Relaxed structures from a DFT study of these cases:
- the reaction Hf* + F* + Hacnac(g) → Hf(acnac)* + HF(g) (acnac = 4-iminopent-2-en-2-olate) at a top Hf atom (originally bonded to already come out onto the surface, 6.3 Å from its site, and has 6 F) on fluorinated monoclinic HfO2(-111), with 18.3 F per nm²
- the reaction Hf(acnac)* + 3 F* → Hf vacancy + HfF3(acnac)(g) (acnac = 4-iminopent-2-en-2-olate) at a top Hf atom (originally bonded to already come out onto the surface, 6.3 Å from its site, and has 6 F) on fluorinated monoclinic HfO2(-111), with 18.3 F per nm²
- the reaction Hf* + 4 F* → Hf vacancy + HfF4(g) at a top Hf atom (originally bonded to already come out onto the surface, 6.3 Å from its site, and has 6 F) on fluorinated monoclinic HfO2(-111), with 18.3 F per nm²
- the reaction Hf* + 4 F* + Hacnac(g) → Hf vacancy + HfF3(acnac)(g) + HF(g) (acnac = 4-iminopent-2-en-2-olate) at a top Hf atom (originally bonded to already come out onto the surface, 6.3 Å from its site, and has 6 F) on fluorinated monoclinic HfO2(-111), with 18.3 F per nm²
- a top Hf atom (originally bonded to already come out onto the surface, 6.3 Å from its site, and has 6 F) carrying 1 acnac (the surface has 1 F fewer; acnac = 4-iminopent-2-en-2-olate) on fluorinated monoclinic HfO2(-111), with 18.3 F per nm²

They can include metastable forms and reference structures, such as a clean host or a free molecule. Learned potentials proposed many of the starting structures, and made any amorphous part.

A slab (C5F47H8Hf36NO49), relaxed in r2SCAN+rVV10 with the first 48 atoms held:
146
Lattice="11.8704 0 0 -4.9449 11.0328 0 0 0 30" pbc="T T F"
F 9.338 1.95 6.002
F 3.736 5.632 6
F -1.868 9.308 6
F 6.496 1.331 6.55
F 0.893 5.012 6.549
F 7.156 8.689 6.55
F 2.478 2.904 6.79
F 8.741 6.584 6.793
F 3.136 10.257 6.793
F -0.059 2.375 6.91
F 6.208 6.051 6.912
F 0.603 9.726 6.913
F 7.902 3.656 7.112
F 2.297 7.333 7.113
F -3.308 11.009 7.113
F 10.588 0.273 7.436
F 4.982 3.952 7.436
F -0.624 7.63 7.437
O 4.238 0.622 7.831
Hf 9.644 2.478 7.787
O -1.368 4.301 7.831
Hf 4.039 6.155 7.787
O 4.898 7.978 7.832
Hf -1.566 9.832 7.787
Hf 6.326 0.195 8.047
Hf 0.721 3.875 8.045
Hf 6.986 7.552 8.046
Hf 3.796 2.488 8.232
Hf -1.809 6.166 8.234
Hf 4.457 9.844 8.233
F 8.348 0.873 8.5
F 2.743 4.551 8.499
F -2.862 8.229 8.502
Hf 0.484 0.349 8.714
Hf 6.749 4.027 8.713
Hf 1.143 7.705 8.713
F 1.806 2.053 8.871
O 5.873 2.157 8.941
F 8.072 5.729 8.873
O 0.267 5.835 8.941
F 2.467 9.407 8.875
O 6.533 9.512 8.942
O -0.677 2.062 9.205
O 5.588 5.74 9.205
O -0.017 9.419 9.206
O 8.494 3.226 9.455
O 2.889 6.904 9.455
O -2.716 10.583 9.456
O 3.807 2.937 10.181
O -1.785 6.563 10.173
O 4.473 10.273 10.164
O 6.584 0.212 10.463
O 1.006 3.873 10.537
O 7.279 7.56 10.463
O 0.221 0.243 10.814
O 6.478 3.941 10.819
O 0.875 7.604 10.822
Hf 5.461 1.994 11.111
Hf -0.069 5.639 11.112
Hf 6.17 9.327 11.084
O 4.876 7.784 11.206
O 4.197 0.416 11.263
Hf -0.292 2.291 11.322
Hf 5.976 6.001 11.287
Hf 0.361 9.676 11.3
O -1.387 4.089 11.354
O 9.578 1.692 11.5
Hf 8.531 3.491 11.501
O 4.046 5.371 11.547
Hf 2.938 7.154 11.519
O -1.578 9.034 11.547
Hf -2.678 10.824 11.505
Hf 8.335 0.119 11.664
Hf -2.848 7.46 11.691
Hf 2.772 3.798 11.783
O 1.832 1.833 11.985
O 8.028 5.542 11.996
O 2.386 9.24 11.975
O 7.197 1.903 12.315
O 1.684 5.595 12.363
O -3.985 9.234 12.35
O -1.159 6.536 12.622
O 5.124 10.248 12.623
O 4.437 2.833 12.707
O -0.326 2.143 13.303
O 6.006 6.324 13.345
O 0.42 10.032 13.377
O 3.437 7.608 13.541
O -2.377 10.952 13.633
O 8.608 3.659 13.653
O -3.201 7.267 13.832
O 8.007 -0.001 13.857
O 2.275 3.553 13.942
F 0.838 7.43 13.986
Hf 1.381 1.7 14.06
Hf 7.693 5.453 14.105
Hf 2.136 9.121 14.082
F 6.281 3.781 14.286
F -0.095 4.914 14.266
F -4.746 10.908 14.328
Hf 7.733 2.042 14.454
Hf -1.181 6.773 14.587
F 6.122 8.708 14.559
Hf -3.489 9.19 14.605
Hf 5.052 10.656 14.571
F 5.647 1.355 14.703
Hf 4.311 3.294 14.751
O 3.889 5.233 14.804
Hf 1.79 5.495 14.856
O -1.449 8.732 14.927
Hf 4.8 7.009 15.017
Hf -0.731 10.65 15.102
O 9.563 1.471 15.219
F 3.226 1.636 15.319
F 9.332 5.53 15.463
F 3.819 9.297 15.459
F 6.554 5.918 15.712
F 1.106 9.627 15.741
F 2.614 7.141 15.792
F 0.485 1.962 15.932
F -2.756 10.544 15.996
F 0.163 6.454 16.077
F 7.963 8.265 16.222
F 7.467 2.639 16.262
F 1.821 4.387 16.392
F 5.923 10.715 16.436
F 4.853 3.295 16.571
F 4.546 0.082 16.923
F 4.959 7.476 16.86
Hf 10.573 1.775 17.054
F -1.504 3.624 17.363
H 7.913 1.246 17.796
N 8.848 0.925 18.032
H 2.659 9.184 18.439
O -0.405 1.028 18.669
H 1.76 10.691 18.668
C 3.91 10.852 18.757
H -3.625 10.054 19.04
C 2.629 10.123 19
C 5.099 10.297 19.291
C 6.334 10.9 19.251
H 5.017 9.348 19.801
C -4.321 10.294 19.85
H 2.521 9.859 20.053
H 7.324 9.388 20.406
H -3.822 11.021 20.493

A slab (C5F47H8Hf36NO49), relaxed in r2SCAN+rVV10 with the first 48 atoms held:
146
Lattice="11.8704 0 0 -4.9449 11.0328 0 0 0 30" pbc="T T F"
F 9.338 1.95 6.002
F 3.736 5.632 6
F -1.868 9.308 6
F 6.496 1.331 6.55
F 0.893 5.012 6.549
F 7.156 8.689 6.55
F 2.478 2.904 6.79
F 8.741 6.584 6.793
F 3.136 10.257 6.793
F -0.059 2.375 6.91
F 6.208 6.051 6.912
F 0.603 9.726 6.913
F 7.902 3.656 7.112
F 2.297 7.333 7.113
F -3.308 11.009 7.113
F 10.588 0.273 7.436
F 4.982 3.952 7.436
F -0.624 7.63 7.437
O 4.238 0.622 7.831
Hf 9.644 2.478 7.787
O -1.368 4.301 7.831
Hf 4.039 6.155 7.787
O 4.898 7.978 7.832
Hf -1.566 9.832 7.787
Hf 6.326 0.195 8.047
Hf 0.721 3.875 8.045
Hf 6.986 7.552 8.046
Hf 3.796 2.488 8.232
Hf -1.809 6.166 8.234
Hf 4.457 9.844 8.233
F 8.348 0.873 8.5
F 2.743 4.551 8.499
F -2.862 8.229 8.502
Hf 0.484 0.349 8.714
Hf 6.749 4.027 8.713
Hf 1.143 7.705 8.713
F 1.806 2.053 8.871
O 5.873 2.157 8.941
F 8.072 5.729 8.873
O 0.267 5.835 8.941
F 2.467 9.407 8.875
O 6.533 9.512 8.942
O -0.677 2.062 9.205
O 5.588 5.74 9.205
O -0.017 9.419 9.206
O 8.494 3.226 9.455
O 2.889 6.904 9.455
O -2.716 10.583 9.456
O 3.809 2.938 10.181
O -1.785 6.563 10.173
O 4.471 10.272 10.166
O 6.585 0.212 10.464
O 1.006 3.874 10.535
O 7.279 7.56 10.465
O 0.221 0.242 10.812
O 6.478 3.941 10.82
O 0.875 7.605 10.822
Hf 5.464 1.993 11.113
Hf -0.07 5.639 11.112
Hf 6.168 9.328 11.085
O 4.876 7.784 11.208
O 4.197 0.415 11.263
Hf -0.294 2.292 11.314
Hf 5.977 6.001 11.288
Hf 0.362 9.677 11.301
O -1.387 4.089 11.357
O 9.577 1.692 11.493
Hf 8.529 3.488 11.504
O 4.047 5.372 11.547
Hf 2.937 7.155 11.521
O -1.579 9.032 11.546
Hf -2.676 10.82 11.5
Hf 8.335 0.121 11.671
Hf -2.85 7.458 11.693
Hf 2.774 3.801 11.78
O 1.837 1.833 11.974
O 8.029 5.541 11.999
O 2.385 9.241 11.979
O 7.197 1.901 12.319
O 1.683 5.596 12.359
O -3.988 9.235 12.353
O -1.16 6.536 12.624
O 5.125 10.249 12.627
O 4.438 2.833 12.709
O -0.327 2.128 13.291
O 6.004 6.319 13.346
O 0.417 10.031 13.379
O 3.433 7.607 13.542
O -2.38 10.946 13.631
O 8.606 3.656 13.656
O -3.203 7.267 13.836
O 8.007 0 13.869
O 2.275 3.553 13.937
Hf 1.388 1.696 14.035
F 0.835 7.428 13.992
Hf 7.693 5.449 14.107
Hf 2.132 9.121 14.085
F 6.282 3.777 14.303
F -0.095 4.911 14.266
F -4.749 10.914 14.358
Hf 7.735 2.044 14.48
Hf -1.182 6.773 14.589
F 6.124 8.707 14.559
Hf -3.494 9.19 14.604
Hf 5.048 10.651 14.578
F 5.649 1.354 14.723
Hf 4.311 3.293 14.75
O 3.888 5.231 14.805
Hf 1.788 5.489 14.864
O -1.455 8.733 14.934
Hf 4.798 7.008 15.018
Hf -0.734 10.648 15.108
O 9.578 1.472 15.221
F 3.221 1.634 15.316
F 9.333 5.53 15.464
F 3.816 9.285 15.457
F 6.556 5.921 15.712
F 1.099 9.638 15.743
F 2.612 7.133 15.794
F 0.497 2.025 15.89
F -2.773 10.553 15.997
F 0.162 6.444 16.08
F 7.96 8.274 16.23
F 7.525 2.652 16.281
F 1.833 4.381 16.402
F 5.875 10.717 16.458
F 4.844 3.292 16.573
F 4.495 0.055 16.94
F 4.964 7.471 16.858
Hf 10.613 1.822 17.026
F -1.425 3.676 17.328
H 1.232 1.41 18.243
O 9.433 1.02 18.4
N 0.267 1.133 18.401
H 2.825 9.988 18.651
H -3.362 9.541 18.93
C 0.173 0.052 19.148
C 4.624 10.978 19.144
H 2.293 0.013 19.518
C 3.348 10.334 19.548
C 5.857 10.496 19.504
C -3.523 10.397 19.595
H 7.644 0.039 20.024
H 5.889 9.603 20.111
H 3.509 9.49 20.213
H -3.616 10.013 20.61

A slab (C5F47H8Hf36NO49), relaxed in r2SCAN+rVV10 with the first 48 atoms held:
146
Lattice="11.8704 0 0 -4.9449 11.0328 0 0 0 30" pbc="T T F"
F 9.338 1.95 6.002
F 3.736 5.632 6
F -1.868 9.308 6
F 6.496 1.331 6.55
F 0.893 5.012 6.549
F 7.156 8.689 6.55
F 2.478 2.904 6.79
F 8.741 6.584 6.793
F 3.136 10.257 6.793
F -0.059 2.375 6.91
F 6.208 6.051 6.912
F 0.603 9.726 6.913
F 7.902 3.656 7.112
F 2.297 7.333 7.113
F -3.308 11.009 7.113
F 10.588 0.273 7.436
F 4.982 3.952 7.436
F -0.624 7.63 7.437
O 4.238 0.622 7.831
Hf 9.644 2.478 7.787
O -1.368 4.301 7.831
Hf 4.039 6.155 7.787
O 4.898 7.978 7.832
Hf -1.566 9.832 7.787
Hf 6.326 0.195 8.047
Hf 0.721 3.875 8.045
Hf 6.986 7.552 8.046
Hf 3.796 2.488 8.232
Hf -1.809 6.166 8.234
Hf 4.457 9.844 8.233
F 8.348 0.873 8.5
F 2.743 4.551 8.499
F -2.862 8.229 8.502
Hf 0.484 0.349 8.714
Hf 6.749 4.027 8.713
Hf 1.143 7.705 8.713
F 1.806 2.053 8.871
O 5.873 2.157 8.941
F 8.072 5.729 8.873
O 0.267 5.835 8.941
F 2.467 9.407 8.875
O 6.533 9.512 8.942
O -0.677 2.062 9.205
O 5.588 5.74 9.205
O -0.017 9.419 9.206
O 8.494 3.226 9.455
O 2.889 6.904 9.455
O -2.716 10.583 9.456
O 3.814 2.89 10.17
O -1.801 6.591 10.173
O 4.463 10.247 10.194
O 6.62 0.192 10.519
O 0.997 3.884 10.475
O 7.249 7.582 10.497
O 0.209 0.248 10.821
O 6.473 3.911 10.817
O 0.866 7.596 10.812
Hf 5.52 1.959 11.086
Hf -0.128 5.66 11.108
Hf 6.148 9.339 11.129
O -1.398 4.094 11.236
O 4.224 0.411 11.292
Hf -0.303 2.314 11.286
Hf 5.966 5.99 11.291
O 4.859 7.773 11.305
Hf 0.373 9.653 11.304
O 9.625 1.687 11.457
Hf 8.541 3.476 11.52
O 4.001 5.347 11.501
Hf 2.918 7.138 11.494
O -1.589 9.039 11.501
Hf -2.676 10.817 11.507
Hf 2.738 3.792 11.685
Hf -2.859 7.484 11.722
Hf 8.379 0.116 11.776
O 7.992 5.546 11.946
O 1.767 1.852 11.968
O 2.42 9.158 12.009
O 7.257 1.895 12.368
O 1.607 5.567 12.358
O -3.967 9.278 12.371
O 4.45 2.866 12.63
O -1.17 6.539 12.664
O 5.093 10.227 12.715
O 5.932 6.153 13.34
O -0.228 2.606 13.351
O 0.35 9.777 13.363
O 2.646 0.056 13.593
O 8.997 3.897 13.579
O 3.236 7.275 13.614
O 2.404 3.619 13.845
O 8.587 7.279 13.831
O 2.906 10.854 13.876
F 0.123 0.119 14.026
F 6.465 3.683 13.967
Hf 1.512 1.756 14.055
Hf 7.724 5.44 14.054
Hf 2.095 9.018 14.109
O 9.437 1.538 14.199
F 0.754 7.289 14.226
F 5.443 1.138 14.263
F 6.144 8.468 14.265
F -0.186 4.938 14.544
Hf 4.463 3.263 14.564
Hf 1.999 5.56 14.616
Hf 7.454 1.801 14.655
Hf -1.3 6.908 14.676
Hf -3.747 9.234 14.74
Hf 5.045 10.739 14.692
O -1.667 8.826 14.916
Hf 10.421 3.135 15.041
O 4.028 5.117 15.014
Hf -0.794 10.608 15.036
Hf 4.849 6.971 15.058
F 3.933 9.12 15.336
F 3.254 1.829 15.373
F 9.313 5.509 15.494
F 0.526 2.332 15.689
F 6.566 5.785 15.691
F 0.983 9.506 15.718
F 8.393 3.165 15.871
F 2.687 7.068 15.893
F -2.926 10.735 15.89
F 5.781 2.749 15.998
F 6.493 10.009 15.97
F 7.529 0.664 16.2
F 8.07 8.028 16.221
F 1.674 4.683 16.275
O 10.233 1.251 16.361
F -0.421 6.763 16.409
F 4.454 0.122 16.828
F 5.149 7.476 16.862
N -1.045 3.958 17.021
H -0.724 4.925 17.012
C 10.21 1.108 17.679
H 3.99 10.431 17.679
H 5.676 10.07 18.051
C -1.022 3.463 18.226
C 4.877 10.797 18.201
C 10.494 2.125 18.545
H -0.346 5.342 19.03
H 4.648 10.852 19.262
C -0.614 4.342 19.368
H 10.453 1.881 19.597
H 0.238 3.9 19.888
H -1.43 4.413 20.09

A slab (C5F47H8Hf36NO49), relaxed in r2SCAN+rVV10 with the first 48 atoms held:
146
Lattice="11.8704 0 0 -4.9449 11.0328 0 0 0 30" pbc="T T F"
F 9.338 1.95 6.002
F 3.736 5.632 6
F -1.868 9.308 6
F 6.496 1.331 6.55
F 0.893 5.012 6.549
F 7.156 8.689 6.55
F 2.478 2.904 6.79
F 8.741 6.584 6.793
F 3.136 10.257 6.793
F -0.059 2.375 6.91
F 6.208 6.051 6.912
F 0.603 9.726 6.913
F 7.902 3.656 7.112
F 2.297 7.333 7.113
F -3.308 11.009 7.113
F 10.588 0.273 7.436
F 4.982 3.952 7.436
F -0.624 7.63 7.437
O 4.238 0.622 7.831
Hf 9.644 2.478 7.787
O -1.368 4.301 7.831
Hf 4.039 6.155 7.787
O 4.898 7.978 7.832
Hf -1.566 9.832 7.787
Hf 6.326 0.195 8.047
Hf 0.721 3.875 8.045
Hf 6.986 7.552 8.046
Hf 3.796 2.488 8.232
Hf -1.809 6.166 8.234
Hf 4.457 9.844 8.233
F 8.348 0.873 8.5
F 2.743 4.551 8.499
F -2.862 8.229 8.502
Hf 0.484 0.349 8.714
Hf 6.749 4.027 8.713
Hf 1.143 7.705 8.713
F 1.806 2.053 8.871
O 5.873 2.157 8.941
F 8.072 5.729 8.873
O 0.267 5.835 8.941
F 2.467 9.407 8.875
O 6.533 9.512 8.942
O -0.677 2.062 9.205
O 5.588 5.74 9.205
O -0.017 9.419 9.206
O 8.494 3.226 9.455
O 2.889 6.904 9.455
O -2.716 10.583 9.456
O 4.478 10.284 10.137
O 3.781 2.926 10.185
O -1.795 6.535 10.182
O 6.531 0.211 10.45
O 0.978 3.847 10.497
O 7.3 7.557 10.469
O 0.23 0.235 10.779
O 6.469 3.946 10.82
O 0.865 7.611 10.819
Hf 6.176 9.302 11.045
Hf 5.438 2.01 11.126
Hf -0.067 5.621 11.095
O 4.885 7.768 11.158
O 4.166 0.435 11.346
Hf -0.341 2.232 11.289
Hf 5.979 5.992 11.293
Hf 0.352 9.674 11.334
O 9.561 1.682 11.472
Hf 8.506 3.489 11.536
O -1.346 4.037 11.481
Hf 2.935 7.17 11.511
Hf -2.704 10.839 11.529
Hf 8.282 0.127 11.614
O 4.047 5.382 11.554
O -1.599 9.059 11.578
Hf -2.852 7.457 11.71
Hf 2.747 3.822 11.777
O 8.049 5.544 11.997
O 2.396 9.246 11.959
O 1.722 1.904 12.076
O 7.168 1.919 12.308
O 1.681 5.599 12.313
O -3.998 9.278 12.367
O 5.062 10.172 12.517
O -1.13 6.547 12.599
O 4.406 2.908 12.701
O -0.41 1.328 13.272
O 6.062 6.322 13.346
O 0.498 10.055 13.392
O 3.501 7.636 13.502
O 8.608 3.641 13.606
O 8.089 0.07 13.749
O -2.489 10.994 13.718
O -3.171 7.27 13.842
F 0.928 7.456 13.941
O 2.233 3.582 13.958
Hf 1.344 1.698 14.144
Hf 7.753 5.408 14.138
Hf 2.274 9.192 14.105
F -0.025 4.931 14.268
Hf 5.307 10.909 14.285
F 6.295 3.744 14.362
F 5.431 1.39 14.507
Hf -1.098 6.808 14.546
F 6.25 8.809 14.459
Hf 7.65 1.989 14.558
Hf 4.263 3.311 14.746
Hf -3.416 9.19 14.655
O 3.939 5.282 14.804
O -1.383 8.744 14.845
Hf 1.855 5.56 14.89
Hf 4.883 7.081 14.953
O 9.587 1.524 15.166
Hf -0.631 10.66 15.159
F -4.669 10.909 15.2
F 4.063 9.466 15.309
F 3.108 1.692 15.418
F -2.427 5.562 15.434
F 0.207 2.442 15.703
F 6.603 5.944 15.711
F 2.712 7.27 15.747
F 1.114 9.535 15.733
F 0.264 6.512 16.047
F 8.262 3.402 16.09
F -2.493 10.421 16.133
F 7.218 1.034 16.18
F 8.004 8.271 16.267
F 1.977 4.482 16.442
F 4.981 3.222 16.511
Hf 10.126 2.612 16.833
F 5.079 7.6 16.787
F 4.718 0.195 16.92
F -0.989 4.264 17.367
H 0.256 0.768 17.494
N 11.14 0.906 17.693
H 6.209 8.899 18.172
O 8.922 2.149 18.341
C 5.699 10.941 18.416
H 6.432 1.164 18.544
H -4.265 9.942 18.468
C 6.564 9.768 18.735
C 8.501 1.018 18.844
C 4.367 10.937 18.875
C 7.121 1.04 19.385
H 3.998 10.042 19.355
H 6.491 9.515 19.793
H 6.877 0.123 19.915
H 6.993 1.904 20.038

A slab (C5F47H8Hf36NO49), relaxed in r2SCAN+rVV10 with the first 48 atoms held:
146
Lattice="11.8704 0 0 -4.9449 11.0328 0 0 0 30" pbc="T T F"
F 9.338 1.95 6.002
F 3.736 5.632 6
F -1.868 9.308 6
F 6.496 1.331 6.55
F 0.893 5.012 6.549
F 7.156 8.689 6.55
F 2.478 2.904 6.79
F 8.741 6.584 6.793
F 3.136 10.257 6.793
F -0.059 2.375 6.91
F 6.208 6.051 6.912
F 0.603 9.726 6.913
F 7.902 3.656 7.112
F 2.297 7.333 7.113
F -3.308 11.009 7.113
F 10.588 0.273 7.436
F 4.982 3.952 7.436
F -0.624 7.63 7.437
O 4.238 0.622 7.831
Hf 9.644 2.478 7.787
O -1.368 4.301 7.831
Hf 4.039 6.155 7.787
O 4.898 7.978 7.832
Hf -1.566 9.832 7.787
Hf 6.326 0.195 8.047
Hf 0.721 3.875 8.045
Hf 6.986 7.552 8.046
Hf 3.796 2.488 8.232
Hf -1.809 6.166 8.234
Hf 4.457 9.844 8.233
F 8.348 0.873 8.5
F 2.743 4.551 8.499
F -2.862 8.229 8.502
Hf 0.484 0.349 8.714
Hf 6.749 4.027 8.713
Hf 1.143 7.705 8.713
F 1.806 2.053 8.871
O 5.873 2.157 8.941
F 8.072 5.729 8.873
O 0.267 5.835 8.941
F 2.467 9.407 8.875
O 6.533 9.512 8.942
O -0.677 2.062 9.205
O 5.588 5.74 9.205
O -0.017 9.419 9.206
O 8.494 3.226 9.455
O 2.889 6.904 9.455
O -2.716 10.583 9.456
O 3.783 2.906 10.192
O -1.786 6.574 10.17
O 4.478 10.301 10.158
O 6.582 0.207 10.471
O 1.009 3.857 10.529
O 7.272 7.555 10.464
O 0.214 0.26 10.799
O 6.481 3.942 10.816
O 0.873 7.612 10.821
Hf 5.461 2.002 11.112
Hf -0.072 5.649 11.117
Hf 6.149 9.316 11.068
O 4.87 7.774 11.186
O 4.197 0.418 11.288
Hf -0.279 2.301 11.252
O -1.371 4.084 11.315
Hf 5.967 5.989 11.293
Hf 0.373 9.674 11.305
Hf 8.542 3.502 11.519
O 4.027 5.358 11.536
Hf 2.93 7.146 11.518
Hf -2.675 10.834 11.488
O 9.652 1.694 11.593
O -1.577 9.04 11.558
Hf 8.34 0.121 11.694
Hf -2.857 7.457 11.697
Hf 2.769 3.792 11.833
O 8.028 5.546 11.999
O 2.408 9.245 11.979
O 1.751 1.808 12.065
O 7.225 1.906 12.282
O 1.665 5.595 12.34
O -3.977 9.261 12.299
O -1.186 6.538 12.624
O 5.096 10.195 12.606
O 4.462 2.858 12.708
O 5.966 6.262 13.335
F -0.221 2.508 13.353
O 0.457 10 13.379
O 3.435 7.56 13.514
O 8.698 3.666 13.612
O -2.301 10.904 13.643
O 8.046 0.014 13.891
O -3.237 7.342 13.859
O 2.293 3.599 13.966
F 0.807 7.462 13.963
Hf 7.651 5.388 14.107
Hf 2.204 9.105 14.099
O 0.203 0.01 14.231
Hf 1.476 1.634 14.191
F -0.102 4.982 14.291
Hf 7.686 2.107 14.448
F 6.17 8.692 14.45
Hf -3.526 9.322 14.456
Hf 5.178 10.696 14.537
F 5.687 1.298 14.649
O 6.433 3.776 14.566
Hf -1.213 6.838 14.59
F 9.756 1.611 14.789
Hf 4.48 3.392 14.766
O 3.905 5.285 14.93
Hf 1.788 5.516 14.879
Hf 4.82 7.064 15.027
O -1.532 8.803 15.04
Hf -0.623 10.647 15.06
F 3.357 1.646 15.151
F 3.958 9.233 15.379
F 9.333 5.55 15.45
F 6.699 6.249 15.704
F 2.543 7.256 15.73
F 1.143 9.639 15.74
F 0.664 1.852 16.014
F -2.765 10.834 16.031
F 0.106 6.535 16.091
F 7.73 1.955 16.348
F 7.671 9.05 16.336
F 1.764 4.492 16.463
F 5.772 10.759 16.526
F 4.7 3.143 16.651
F 4.52 0.069 16.919
F 4.863 7.38 16.904
Hf 0.679 0.039 17.535
H 3.183 1.098 18.122
N 2.211 1.357 18.292
H 9.566 3.142 18.513
O -0.454 1.276 18.574
H 3.354 4.215 18.693
C 2.097 2.524 18.891
F -3.995 9.808 18.896
C -0.364 2.496 19.046
H 4.232 2.732 19.072
C 0.845 3.115 19.206
C 3.32 3.29 19.272
C 10.207 3.124 19.399
H 0.858 4.111 19.624
H -1.538 4.134 19.78
H 9.693 2.51 20.142
H 3.27 3.567 20.327

A slab (C5F47H8Hf36NO49), relaxed in r2SCAN+rVV10 with the first 48 atoms held:
146
Lattice="11.8704 0 0 -4.9449 11.0328 0 0 0 30" pbc="T T F"
F 9.338 1.95 6.002
F 3.736 5.632 6
F -1.868 9.308 6
F 6.496 1.331 6.55
F 0.893 5.012 6.549
F 7.156 8.689 6.55
F 2.478 2.904 6.79
F 8.741 6.584 6.793
F 3.136 10.257 6.793
F -0.059 2.375 6.91
F 6.208 6.051 6.912
F 0.603 9.726 6.913
F 7.902 3.656 7.112
F 2.297 7.333 7.113
F -3.308 11.009 7.113
F 10.588 0.273 7.436
F 4.982 3.952 7.436
F -0.624 7.63 7.437
O 4.238 0.622 7.831
Hf 9.644 2.478 7.787
O -1.368 4.301 7.831
Hf 4.039 6.155 7.787
O 4.898 7.978 7.832
Hf -1.566 9.832 7.787
Hf 6.326 0.195 8.047
Hf 0.721 3.875 8.045
Hf 6.986 7.552 8.046
Hf 3.796 2.488 8.232
Hf -1.809 6.166 8.234
Hf 4.457 9.844 8.233
F 8.348 0.873 8.5
F 2.743 4.551 8.499
F -2.862 8.229 8.502
Hf 0.484 0.349 8.714
Hf 6.749 4.027 8.713
Hf 1.143 7.705 8.713
F 1.806 2.053 8.871
O 5.873 2.157 8.941
F 8.072 5.729 8.873
O 0.267 5.835 8.941
F 2.467 9.407 8.875
O 6.533 9.512 8.942
O -0.677 2.062 9.205
O 5.588 5.74 9.205
O -0.017 9.419 9.206
O 8.494 3.226 9.455
O 2.889 6.904 9.455
O -2.716 10.583 9.456
O 3.79 2.903 10.186
O -1.785 6.587 10.172
O 4.479 10.301 10.159
O 6.591 0.192 10.478
O 1.011 3.87 10.531
O 7.267 7.555 10.473
O 0.213 0.262 10.799
O 6.478 3.943 10.816
O 0.882 7.619 10.824
Hf 5.471 1.994 11.111
Hf -0.103 5.663 11.133
Hf 6.162 9.317 11.069
Hf -0.279 2.309 11.248
O 4.861 7.782 11.21
O 4.202 0.414 11.279
O -1.383 4.085 11.279
Hf 5.975 5.997 11.297
Hf 0.38 9.672 11.311
Hf 8.54 3.505 11.516
O 4.024 5.363 11.545
Hf 2.933 7.156 11.503
Hf -2.673 10.835 11.495
O 9.661 1.691 11.616
O -1.564 9.049 11.573
Hf 8.346 0.116 11.7
Hf -2.838 7.459 11.728
Hf 2.781 3.784 11.802
O 8.028 5.545 11.99
O 2.435 9.226 12.019
O 1.747 1.821 12.051
O 7.229 1.902 12.278
O -3.967 9.269 12.29
O 1.649 5.603 12.357
O 5.08 10.175 12.606
O 4.472 2.84 12.696
O -1.18 6.525 12.651
F -0.187 2.644 13.33
O 5.985 6.322 13.328
O 0.486 10.019 13.376
O 8.709 3.671 13.6
O 3.315 7.417 13.575
O -2.295 10.979 13.655
O 8.056 0.029 13.905
O 2.365 3.637 13.92
O -3.243 7.353 13.86
O 0.18 0.087 14.127
Hf 7.658 5.399 14.097
F 0.753 7.506 14.063
Hf 2.193 9.111 14.138
Hf 1.475 1.678 14.161
Hf 7.693 2.125 14.439
O 6.435 3.783 14.52
F -0.039 5.151 14.494
F 6.169 8.743 14.453
Hf -3.55 9.346 14.486
Hf 5.19 10.734 14.514
Hf 1.954 5.656 14.63
F 5.67 1.334 14.656
Hf -1.265 6.884 14.697
F 9.77 1.644 14.793
Hf 4.488 3.39 14.761
O 4.007 5.304 14.955
O -1.555 8.902 14.973
Hf -0.634 10.693 15.026
Hf 4.874 7.092 15.057
F 3.307 1.678 15.215
F 3.992 9.225 15.348
F 9.276 5.52 15.455
F 6.675 6.208 15.711
F 2.478 7.333 15.774
F 1.171 9.777 15.751
F 0.576 2.077 15.936
F -3.082 10.941 16.054
F 7.843 8.683 16.231
F 7.734 1.99 16.34
F 1.783 4.757 16.305
F -0.335 6.868 16.382
F 5.899 10.808 16.494
F 4.75 3.127 16.642
F 4.306 0.001 16.913
F 4.864 7.379 16.933
Hf 0.584 0.588 17.591
H 9.576 3.799 17.94
H 3.129 1.576 18.222
N 2.158 1.879 18.288
H 3.351 4.743 18.382
O -0.548 1.901 18.493
C 2.041 3.121 18.722
C -0.436 3.197 18.735
C 0.789 3.781 18.87
C -1.721 3.925 18.863
F -4.158 10.255 18.861
H 4.163 3.313 19.029
C 3.255 3.908 19.081
H 0.821 4.836 19.103
H -1.567 4.985 19.05
H 9.551 3.486 19.664
H 3.138 4.336 20.078
